Relaxed structures from a DFT study of interstitial H at the 1/2⟨111⟩ edge dislocation in W (Im-3m)

They can include metastable forms and reference structures, such as a clean host or a free molecule. Learned potentials proposed many of the starting structures, and made any amorphous part.

The defect in the dipole's cell (HW609), relaxed in PBEsol with the first 422 atoms held:
610
Lattice="39.8148 0 0 0.4843 31.2347 -2.5757 0 0 7.7272" pbc="T T T"
W 19.298 15.622 -1.289
W 0.711 15.689 -1.291
W 3.355 15.82 -1.294
W 16.659 15.759 -1.286
W 6.01 15.929 -1.294
W 14.012 15.882 -1.284
W 8.679 15.984 -1.291
W 11.351 15.967 -1.287
W 0.592 20.234 -1.29
W 3.272 20.339 -1.292
W 16.762 20.297 -1.286
W 5.967 20.417 -1.292
W 11.377 20.444 -1.288
W 14.076 20.389 -1.286
W 8.672 20.455 -1.29
W 3.152 24.807 -1.289
W 16.925 24.777 -1.291
W 5.909 24.88 -1.291
W 8.663 24.918 -1.29
W 11.415 24.911 -1.289
W 14.168 24.861 -1.289
W 19.92 29.047 -1.291
W 40.011 29.091 -1.287
W 3.028 29.21 -1.289
W 17.08 29.177 -1.29
W 5.849 29.31 -1.29
W 14.257 29.289 -1.29
W 8.653 29.368 -1.291
W 11.45 29.361 -1.29
W 5.374 9.097 -0.057
W 7.901 9.272 -0.063
W 0.574 0.068 -0.001
W 17.627 0.074 -0.002
W 3.426 0.197 -0.001
W 14.772 0.211 -0.003
W 6.273 0.311 -0.003
W 11.928 0.324 0
W 9.102 0.365 -0.002
W 26.237 4.12 -0.001
W 29.012 4.095 0
W 31.789 4.123 0.001
W 23.455 4.192 0
W 34.573 4.195 0
W 20.657 4.295 0.002
W 37.372 4.295 -0.003
W 0.37 4.408 -0.006
W 17.84 4.415 0.005
W 3.21 4.536 -0.01
W 14.991 4.553 0.006
W 6.105 4.687 -0.01
W 12.079 4.715 -0.001
W 9.093 4.819 0
W 23.569 8.638 -0.002
W 26.292 8.576 -0.002
W 29.019 8.553 -0.001
W 31.748 8.574 0.001
W 34.474 8.634 0.002
W 20.855 8.729 0.001
W 37.193 8.722 -0.002
W 18.154 8.838 0.008
W 39.901 8.827 -0.008
W 2.76 8.949 -0.023
W 15.489 8.968 0.026
W 10.375 9.293 0.041
W 23.664 13.137 -0.005
W 34.39 13.124 0.003
W 37.052 13.234 0.002
W 21.007 13.252 -0.003
W 18.364 13.384 -0.001
W 39.701 13.363 0
W 2.523 13.502 -0.004
W 15.731 13.528 0.002
W 5.157 13.643 -0.005
W 7.801 13.742 -0.004
W 13.098 13.666 0.002
W 10.452 13.753 0
W 18.472 17.949 0.001
W 39.592 17.923 -0.003
W 2.43 18.047 -0.005
W 5.097 18.148 -0.005
W 15.82 18.071 0.002
W 7.779 18.21 -0.003
W 10.468 18.217 0
W 13.151 18.166 0.002
W 2.308 22.552 -0.002
W 5.031 22.632 -0.004
W 15.933 22.578 -0.001
W 7.758 22.681 -0.003
W 10.486 22.687 -0.001
W 13.212 22.651 0
W 18.875 26.91 -0.005
W 2.158 26.983 0
W 16.072 27.02 -0.002
W 4.952 27.076 -0.002
W 7.733 27.134 -0.003
W 10.508 27.145 -0.002
W 13.285 27.104 -0.001
W 38.972 31.217 -0.001
W 12.895 9.13 0.063
W 7.845 6.914 1.249
W 22.458 2.027 1.288
W 36.509 2.071 1.286
W 19.623 2.152 1.289
W 39.346 2.193 1.285
W 2.385 2.325 1.284
W 16.77 2.29 1.288
W 13.895 2.44 1.286
W 5.261 2.468 1.286
W 8.141 2.579 1.282
W 11.014 2.568 1.288
W 28.098 6.325 1.287
W 30.85 6.332 1.288
W 22.591 6.436 1.289
W 25.346 6.362 1.287
W 33.605 6.383 1.288
W 19.829 6.534 1.292
W 36.365 6.465 1.286
W 17.058 6.646 1.3
W 39.13 6.564 1.281
W 2.091 6.674 1.271
W 4.908 6.789 1.259
W 14.248 6.765 1.31
W 11.331 6.902 1.325
W 25.418 10.831 1.284
W 28.12 10.79 1.286
W 30.826 10.796 1.288
W 33.528 10.847 1.29
W 22.728 10.913 1.284
W 36.219 10.936 1.29
W 20.054 11.022 1.287
W 38.894 11.047 1.287
W 17.401 11.149 1.293
W 1.731 11.175 1.279
W 4.355 11.326 1.27
W 14.775 11.3 1.302
W 6.958 11.479 1.267
W 9.565 11.543 1.288
W 12.173 11.461 1.306
W 20.178 15.576 1.285
W 38.766 15.598 1.287
W 1.592 15.734 1.284
W 17.539 15.714 1.289
W 14.896 15.844 1.292
W 4.239 15.86 1.281
W 12.24 15.945 1.29
W 6.899 15.955 1.283
W 9.57 15.986 1.287
W 1.483 20.271 1.284
W 17.653 20.261 1.288
W 4.169 20.369 1.283
W 6.868 20.435 1.285
W 12.278 20.431 1.289
W 14.973 20.361 1.29
W 9.574 20.457 1.287
W 1.309 24.746 1.289
W 17.845 24.745 1.283
W 4.072 24.835 1.286
W 15.086 24.836 1.286
W 6.828 24.898 1.285
W 9.58 24.921 1.286
W 12.332 24.899 1.287
W 1.141 29.131 1.288
W 18.025 29.135 1.285
W 3.97 29.246 1.286
W 6.786 29.336 1.285
W 12.383 29.343 1.285
W 15.196 29.255 1.286
W 9.586 29.374 1.285
W 3.644 8.994 2.544
W 6.228 9.16 2.504
W 8.746 9.3 2.54
W 18.579 0.028 2.575
W 1.525 0.112 2.575
W 4.377 0.238 2.574
W 15.724 0.166 2.573
W 7.218 0.338 2.571
W 12.874 0.291 2.574
W 10.042 0.362 2.574
W 27.163 4.106 2.575
W 29.937 4.099 2.576
W 32.716 4.143 2.576
W 24.384 4.164 2.575
W 35.505 4.226 2.575
W 21.591 4.258 2.577
W 38.308 4.331 2.572
W 1.313 4.449 2.568
W 18.781 4.373 2.579
W 15.946 4.505 2.583
W 4.167 4.583 2.566
W 7.089 4.737 2.574
W 13.058 4.661 2.581
W 10.076 4.81 2.566
W 24.476 8.614 2.573
W 27.2 8.563 2.574
W 29.928 8.555 2.576
W 32.656 8.59 2.577
W 21.758 8.696 2.575
W 35.381 8.661 2.577
W 19.052 8.8 2.581
W 38.098 8.755 2.572
W 0.982 8.865 2.564
W 16.375 8.921 2.593
W 13.754 9.07 2.625
W 11.222 9.255 2.642
W 24.554 13.105 2.571
W 21.891 13.211 2.572
W 35.28 13.158 2.579
W 19.244 13.339 2.574
W 37.936 13.276 2.577
W 0.766 13.408 2.574
W 16.608 13.479 2.577
W 3.401 13.55 2.571
W 13.976 13.623 2.578
W 6.037 13.683 2.571
W 11.336 13.732 2.577
W 8.685 13.758 2.573
W 19.353 17.905 2.576
W 0.66 17.966 2.572
W 16.705 18.033 2.577
W 3.317 18.084 2.57
W 14.043 18.138 2.578
W 5.99 18.174 2.571
W 8.675 18.219 2.573
W 11.364 18.205 2.576
W 16.838 22.548 2.574
W 3.215 22.581 2.572
W 14.12 22.63 2.576
W 5.939 22.653 2.572
W 8.667 22.688 2.573
W 11.395 22.68 2.575
W 40.102 26.911 2.577
W 3.09 27.016 2.574
W 17.005 26.986 2.572
W 5.88 27.1 2.573
W 8.658 27.144 2.573
W 11.433 27.137 2.574
W 14.212 27.08 2.574
W 20.015 31.216 2.575
W 3.022 6.712 3.841
W 5.87 6.835 3.829
W 5.223 11.382 3.842
W 7.826 11.514 3.846
W 23.399 1.989 3.863
W 34.625 1.996 3.863
W 20.57 2.109 3.864
W 37.454 2.111 3.861
W 0.48 2.236 3.86
W 17.724 2.243 3.864
W 3.342 2.372 3.86
W 14.856 2.39 3.862
W 6.223 2.512 3.862
W 11.973 2.532 3.86
W 9.099 2.584 3.859
W 26.263 6.345 3.862
W 29.015 6.322 3.863
W 31.768 6.345 3.864
W 23.51 6.408 3.863
W 34.524 6.407 3.863
W 20.75 6.499 3.866
W 37.286 6.497 3.86
W 0.238 6.599 3.854
W 17.984 6.607 3.872
W 15.193 6.724 3.884
W 8.96 6.919 3.85
W 12.319 6.864 3.899
W 26.318 10.813 3.861
W 29.022 10.786 3.862
W 31.728 10.808 3.864
W 23.624 10.882 3.859
W 34.427 10.874 3.866
W 20.943 10.983 3.861
W 37.113 10.971 3.865
W 18.283 11.105 3.866
W 39.78 11.088 3.86
W 2.609 11.222 3.852
W 15.648 11.246 3.874
W 13.041 11.413 3.883
W 10.437 11.53 3.874
W 21.058 15.53 3.86
W 37.005 15.508 3.865
W 39.646 15.643 3.862
W 18.419 15.668 3.863
W 2.473 15.778 3.858
W 15.778 15.802 3.867
W 5.124 15.897 3.857
W 13.127 15.916 3.867
W 7.788 15.974 3.86
W 10.46 15.981 3.864
W 18.542 20.222 3.863
W 2.377 20.306 3.859
W 15.868 20.331 3.865
W 5.068 20.395 3.859
W 7.77 20.447 3.861
W 13.178 20.412 3.865
W 10.476 20.453 3.863
W 2.231 24.778 3.863
W 16.005 24.808 3.861
W 4.99 24.859 3.861
W 7.746 24.911 3.861
W 10.498 24.919 3.862
W 13.25 24.882 3.862
W 39.063 29.049 3.864
W 18.971 29.092 3.86
W 2.086 29.171 3.863
W 16.137 29.217 3.861
W 4.91 29.28 3.861
W 13.319 29.319 3.861
W 7.72 29.356 3.861
W 10.518 29.371 3.861
W 16.676 0.12 5.149
W 5.325 0.277 5.149
W 13.822 0.253 5.149
W 8.161 0.356 5.148
W 36.438 4.259 5.149
W 39.246 4.369 5.146
W 2.259 4.491 5.142
W 5.133 4.634 5.141
W 11.078 4.768 5.137
W 25.384 8.593 5.149
W 39.001 8.79 5.146
W 1.873 8.905 5.135
W 4.513 9.043 5.108
W 7.064 9.223 5.073
W 25.445 13.078 5.147
W 22.777 13.173 5.147
W 20.125 13.295 5.148
W 1.645 13.455 5.149
W 4.278 13.598 5.146
W 6.918 13.717 5.147
W 1.544 18.008 5.147
W 4.206 18.118 5.146
W 6.884 18.195 5.147
W 17.742 22.515 5.148
W 4.122 22.608 5.147
W 6.848 22.669 5.148
W 17.939 26.949 5.147
W 6.806 27.119 5.148
W 9.583 27.148 5.149
W 15.141 27.052 5.149
W 39.438 0.025 5.15
W 2.475 0.155 5.151
W 10.984 0.347 5.151
W 25.311 4.14 5.151
W 28.088 4.098 5.151
W 30.863 4.108 5.152
W 22.524 4.224 5.152
W 33.644 4.167 5.151
W 19.72 4.334 5.154
W 16.896 4.459 5.158
W 14.028 4.606 5.156
W 8.095 4.783 5.159
W 28.11 8.556 5.15
W 30.838 8.562 5.152
W 33.565 8.611 5.153
W 22.663 8.666 5.15
W 36.287 8.69 5.151
W 19.952 8.763 5.154
W 17.263 8.878 5.163
W 14.616 9.017 5.187
W 12.057 9.2 5.225
W 9.556 9.3 5.156
W 33.499 13.094 5.154
W 36.167 13.195 5.154
W 38.819 13.319 5.152
W 17.486 13.431 5.151
W 14.854 13.577 5.154
W 12.218 13.703 5.154
W 9.568 13.762 5.15
W 17.589 17.992 5.153
W 14.932 18.106 5.154
W 9.572 18.221 5.15
W 12.259 18.189 5.153
W 1.403 22.52 5.151
W 15.027 22.606 5.151
W 9.577 22.69 5.15
W 12.304 22.668 5.151
W 1.223 26.947 5.152
W 4.022 27.047 5.15
W 12.358 27.123 5.15
W 20.968 31.17 5.151
W 38.021 31.173 5.15
W 35.567 2.032 6.438
W 21.515 2.067 6.44
W 18.675 2.197 6.44
W 38.399 2.151 6.436
W 1.431 2.28 6.436
W 15.814 2.339 6.439
W 4.301 2.42 6.437
W 12.933 2.49 6.436
W 7.182 2.55 6.436
W 10.057 2.582 6.439
W 27.181 6.332 6.438
W 29.933 6.325 6.439
W 24.428 6.383 6.439
W 32.686 6.362 6.44
W 35.444 6.435 6.438
W 21.671 6.467 6.441
W 38.208 6.53 6.435
W 1.163 6.636 6.426
W 18.907 6.569 6.446
W 3.961 6.749 6.413
W 6.849 6.882 6.393
W 27.219 10.799 6.437
W 29.924 10.788 6.439
W 32.629 10.825 6.441
W 21.835 10.947 6.436
W 24.52 10.855 6.435
W 35.324 10.903 6.442
W 38.005 11.008 6.439
W 0.849 11.131 6.433
W 19.167 11.063 6.44
W 16.523 11.196 6.447
W 3.483 11.273 6.424
W 6.089 11.435 6.417
W 8.694 11.537 6.429
W 21.938 15.485 6.435
W 37.886 15.553 6.44
W 16.128 6.685 6.456
W 13.293 6.811 6.466
W 10.273 6.922 6.451
W 13.906 11.357 6.457
W 11.304 11.501 6.455
W 27.288 19.736 -1.303
W 29.903 19.698 -1.277
W 32.507 19.809 -1.272
W 24.686 19.885 -1.305
W 22.071 20.047 -1.296
W 35.114 19.97 -1.277
W 37.748 20.111 -1.285
W 19.428 20.181 -1.29
W 28.235 24.31 -1.268
W 25.287 24.435 -1.311
W 34.646 24.494 -1.269
W 22.463 24.56 -1.305
W 37.438 24.606 -1.278
W 0.389 24.712 -1.285
W 19.687 24.674 -1.296
W 28.541 28.655 -1.29
W 31.415 28.692 -1.288
W 25.662 28.755 -1.285
W 34.299 28.827 -1.289
W 22.78 28.907 -1.289
W 37.166 28.964 -1.287
W 31.796 24.358 -1.239
W 26.534 22.04 -0.068
W 29.024 13.021 -0.001
W 31.712 13.047 0.002
W 26.337 13.054 -0.004
W 26.376 17.535 -0.003
W 29.028 17.478 -0.001
W 31.68 17.524 0.003
W 34.318 17.646 0.002
W 23.741 17.666 -0.004
W 21.11 17.812 -0.001
W 36.952 17.787 0
W 29.034 21.93 0.003
W 23.976 22.227 -0.033
W 34.084 22.2 0.035
W 36.726 22.337 0.012
W 21.331 22.366 -0.012
W 18.643 22.48 -0.004
W 39.411 22.451 0.003
W 27.512 26.478 0.024
W 30.505 26.452 -0.017
W 24.561 26.642 -0.005
W 33.474 26.616 0.007
W 21.697 26.786 -0.007
W 36.342 26.753 0.007
W 39.166 26.873 0.003
W 27.612 30.895 -0.002
W 30.434 30.884 0.002
W 24.774 30.991 0.001
W 33.271 30.968 -0.001
W 21.919 31.124 0.001
W 36.121 31.089 -0.002
W 31.53 22.023 0.065
W 25.277 1.925 1.288
W 28.078 1.871 1.288
W 30.874 1.887 1.288
W 33.684 1.963 1.288
W 25.469 15.326 1.282
W 28.136 15.26 1.286
W 30.808 15.268 1.289
W 33.473 15.345 1.292
W 22.818 15.441 1.283
W 36.123 15.464 1.29
W 28.156 19.707 1.277
W 30.771 19.726 1.302
W 25.553 19.828 1.269
W 33.373 19.863 1.305
W 22.946 19.996 1.277
W 35.989 20.02 1.296
W 20.312 20.138 1.284
W 38.631 20.153 1.289
W 29.682 24.309 1.302
W 26.259 24.378 1.254
W 32.746 24.41 1.313
W 23.397 24.52 1.269
W 35.581 24.532 1.305
W 20.609 24.637 1.278
W 38.361 24.643 1.295
W 26.623 28.712 1.292
W 29.497 28.653 1.291
W 32.376 28.734 1.284
W 23.738 28.857 1.288
W 35.258 28.875 1.288
W 20.87 29.002 1.286
W 38.117 29.008 1.289
W 27.371 21.987 2.517
W 24.839 22.171 2.53
W 27.232 13.037 2.573
W 29.921 13.023 2.576
W 32.607 13.068 2.578
W 27.259 17.507 2.572
W 29.912 17.482 2.576
W 24.618 17.618 2.572
W 32.561 17.559 2.577
W 35.196 17.692 2.578
W 21.988 17.764 2.574
W 37.831 17.833 2.575
W 29.849 21.928 2.596
W 32.368 22.082 2.636
W 34.955 22.25 2.601
W 22.218 22.322 2.559
W 19.543 22.443 2.57
W 37.616 22.376 2.584
W 0.5 22.486 2.577
W 28.526 26.418 2.588
W 31.523 26.517 2.566
W 25.531 26.588 2.568
W 22.647 26.741 2.568
W 34.438 26.665 2.582
W 37.287 26.795 2.581
W 19.813 26.871 2.57
W 28.554 30.878 2.576
W 31.377 30.904 2.578
W 25.721 30.952 2.576
W 34.219 31.006 2.574
W 22.871 31.079 2.577
W 37.071 31.131 2.574
W 26.419 19.776 3.845
W 27.211 24.334 3.821
W 24.34 24.479 3.843
W 26.213 1.9 3.864
W 29.009 1.868 3.864
W 31.809 1.907 3.864
W 26.356 15.296 3.859
W 29.027 15.254 3.862
W 31.698 15.287 3.866
W 23.7 15.399 3.858
W 34.358 15.382 3.868
W 29.029 19.688 3.859
W 31.639 19.764 3.882
W 23.818 19.943 3.85
W 34.243 19.918 3.877
W 21.193 20.094 3.858
W 36.867 20.067 3.869
W 39.518 20.194 3.862
W 30.85 24.328 3.872
W 33.706 24.457 3.884
W 21.534 24.599 3.85
W 36.512 24.57 3.877
W 18.766 24.71 3.858
W 39.282 24.678 3.868
W 27.582 28.669 3.862
W 30.455 28.659 3.869
W 24.7 28.805 3.865
W 33.338 28.78 3.863
W 36.213 28.92 3.864
W 21.824 28.955 3.862
H 29.391 23.475 5.003
W 28.128 13.026 5.149
W 28.143 17.486 5.15
W 25.497 17.574 5.148
W 22.864 17.715 5.148
W 38.711 17.878 5.15
W 28.204 21.916 5.112
W 25.691 22.111 5.095
W 23.101 22.276 5.127
W 20.439 22.405 5.143
W 29.507 26.416 5.149
W 23.6 26.694 5.144
W 20.754 26.83 5.145
W 26.669 30.918 5.15
W 35.17 31.047 5.149
W 30.817 13.032 5.153
W 30.797 17.499 5.153
W 33.44 17.6 5.154
W 36.074 17.74 5.153
W 20.232 17.859 5.151
W 30.695 21.965 5.207
W 33.226 22.146 5.199
W 35.839 22.294 5.169
W 38.512 22.414 5.157
W 26.51 26.529 5.154
W 32.504 26.564 5.16
W 35.392 26.711 5.159
W 38.228 26.835 5.156
W 29.494 30.874 5.152
W 32.322 30.931 5.153
W 23.823 31.034 5.153
W 27.146 1.882 6.44
W 29.942 1.874 6.44
W 32.746 1.933 6.439
W 24.339 1.955 6.439
W 27.245 15.274 6.436
W 29.917 15.257 6.44
W 32.586 15.313 6.443
W 24.583 15.36 6.434
W 35.241 15.422 6.443

The defect in the perfect supercell (HW216), relaxed in PBEsol with the first 32 atoms held:
217
Lattice="21.8559 0 0 10.9279 20.0759 3.8636 0 0 7.7272" pbc="T T T"
W 15.481 6.692 1.288
W 14.571 0 2.576
W 14.571 8.923 2.576
W 9.107 13.384 2.576
W 20.035 13.384 2.576
W 13.66 11.153 3.864
W 16.392 11.153 3.864
W 24.588 15.615 3.864
W 27.32 15.615 3.864
W 15.481 0 5.152
W 15.481 8.923 5.152
W 10.017 13.384 5.152
W 20.945 13.384 5.152
W 26.409 17.845 5.152
W 14.571 6.692 6.439
W 11.839 11.153 6.439
W 14.571 11.153 6.439
W 17.303 11.153 6.439
W 22.767 15.615 6.439
W 25.499 15.615 6.439
W 28.231 15.615 6.439
W 13.66 8.923 7.727
W 16.392 8.923 7.727
W 24.588 17.845 7.727
W 27.32 17.845 7.727
W 12.749 11.153 9.015
W 15.481 11.153 9.015
W 18.213 11.153 9.015
W 23.677 15.615 9.015
W 26.409 15.615 9.015
W 29.141 15.615 9.015
W 25.499 17.845 10.303
W 10.93 -0.001 0.001
W 13.661 -0.001 0
W 16.392 0 0
W 19.123 -0.001 -0.001
W 1.811 2.225 1.287
W 4.571 2.189 1.335
W 7.293 2.231 1.289
W 10.021 2.23 1.29
W 12.752 2.23 1.289
W 15.481 2.23 1.288
W 18.212 2.23 1.287
W 20.941 2.23 1.287
W 4.552 6.699 1.29
W 7.291 6.697 1.289
W 10.022 6.694 1.288
W 12.751 6.693 1.288
W 18.211 6.693 1.288
W 20.941 6.695 1.289
W 23.67 6.704 1.294
W 9.109 -0.001 2.577
W 11.841 -0.001 2.576
W 17.302 -0.001 2.576
W 20.033 -0.001 2.576
W 3.643 4.468 2.584
W 6.378 4.461 2.583
W 9.111 4.462 2.578
W 11.842 4.461 2.576
W 14.571 4.462 2.576
W 17.301 4.461 2.576
W 20.031 4.462 2.576
W 22.762 4.463 2.576
W 6.376 8.925 2.575
W 9.108 8.924 2.576
W 11.84 8.923 2.576
W 17.302 8.923 2.576
W 20.033 8.924 2.577
W 22.765 8.927 2.579
W 25.498 8.927 2.577
W 11.838 13.383 2.576
W 14.571 13.382 2.576
W 17.303 13.383 2.576
W 22.766 13.385 2.576
W 25.498 13.385 2.576
W 28.231 13.385 2.576
W 2.727 2.226 3.854
W 5.471 2.226 3.873
W 8.2 2.23 3.867
W 10.931 2.23 3.864
W 13.661 2.23 3.864
W 16.392 2.23 3.863
W 19.122 2.231 3.863
W 21.854 2.23 3.861
W 5.468 6.697 3.864
W 8.199 6.694 3.863
W 10.93 6.693 3.864
W 13.661 6.692 3.864
W 16.392 6.693 3.864
W 19.123 6.693 3.864
W 21.854 6.694 3.865
W 24.585 6.697 3.865
W 8.197 11.155 3.863
W 10.928 11.153 3.864
W 19.124 11.154 3.864
W 21.855 11.155 3.864
W 24.588 11.156 3.864
W 27.32 11.156 3.864
W 10.927 15.613 3.864
W 13.66 15.611 3.864
W 16.392 15.611 3.864
W 19.125 15.613 3.864
W 21.857 15.614 3.864
W 30.052 15.614 3.864
W 13.659 20.069 3.865
W 16.394 20.069 3.863
W 19.127 20.073 3.865
W 4.554 4.468 5.145
W 20.942 4.463 5.149
W 23.675 4.461 5.146
W 7.287 8.928 5.15
W 10.02 -0.001 5.152
W 12.751 0 5.152
W 18.212 -0.001 5.151
W 20.944 -0.001 5.151
W 7.291 4.463 5.153
W 10.022 4.462 5.152
W 12.751 4.461 5.152
W 15.481 4.462 5.152
W 18.211 4.462 5.151
W 10.019 8.924 5.151
W 12.75 8.923 5.151
W 18.212 8.923 5.152
W 20.944 8.924 5.152
W 23.677 8.925 5.153
W 26.41 8.927 5.151
W 7.285 13.385 5.152
W 12.749 13.383 5.152
W 15.482 13.382 5.151
W 18.214 13.383 5.151
W 23.677 13.385 5.152
W 26.41 13.385 5.152
W 10.016 17.844 5.151
W 12.748 17.841 5.152
W 15.483 17.839 5.151
W 18.215 17.843 5.152
W 20.947 17.844 5.152
W 23.678 17.845 5.152
W 29.141 17.845 5.151
W 3.627 2.188 6.391
W 6.387 2.225 6.441
W 9.112 2.23 6.441
W 11.841 2.23 6.44
W 14.571 2.231 6.44
W 17.301 2.23 6.439
W 20.031 2.23 6.438
W 22.76 2.231 6.438
W 3.646 6.699 6.439
W 6.383 6.704 6.434
W 9.112 6.695 6.439
W 11.842 6.693 6.439
W 17.302 6.693 6.439
W 20.031 6.694 6.439
W 22.762 6.697 6.439
W 6.375 11.156 6.439
W 9.107 11.155 6.439
W 20.035 11.154 6.44
W 22.767 11.155 6.44
W 25.499 11.155 6.44
W 9.106 15.614 6.439
W 11.838 15.612 6.439
W 14.57 15.611 6.439
W 17.304 15.612 6.439
W 20.035 15.614 6.439
W 11.836 20.072 6.438
W 14.567 20.061 6.443
W 17.307 20.07 6.442
H 4.098 3.348 7.725
W 2.68 4.504 7.727
W 5.517 4.504 7.73
W 8.212 4.464 7.728
W 10.934 4.461 7.728
W 13.662 4.462 7.727
W 16.391 4.462 7.727
W 19.119 4.461 7.727
W 21.84 4.464 7.727
W 5.465 8.927 7.728
W 8.198 8.926 7.727
W 10.929 8.924 7.727
W 19.123 8.924 7.728
W 21.854 8.925 7.728
W 24.587 8.927 7.728
W 8.196 13.384 7.728
W 10.928 13.384 7.727
W 13.66 13.382 7.727
W 16.392 13.382 7.728
W 19.124 13.383 7.727
W 21.856 13.384 7.727
W 24.588 13.385 7.727
W 27.32 13.385 7.727
W 10.927 17.843 7.727
W 13.658 17.838 7.728
W 16.394 17.838 7.727
W 19.126 17.843 7.727
W 21.857 17.845 7.727
W 30.051 17.845 7.727
W 7.286 11.155 9.015
W 10.018 11.154 9.015
W 20.945 11.154 9.015
W 23.677 11.156 9.016
W 26.409 11.156 9.015
W 10.017 15.614 9.015
W 12.749 15.612 9.015
W 15.482 15.611 9.015
W 18.215 15.612 9.015
W 20.946 15.614 9.015
W 12.746 20.069 9.012
W 15.485 20.061 9.011
W 18.217 20.072 9.016
W 11.838 17.843 10.303
W 14.57 17.839 10.303
W 17.305 17.841 10.303
W 20.037 17.844 10.304
W 22.767 17.845 10.303
W 28.23 17.845 10.303
W 30.962 17.844 10.302
W 10.926 20.073 11.589
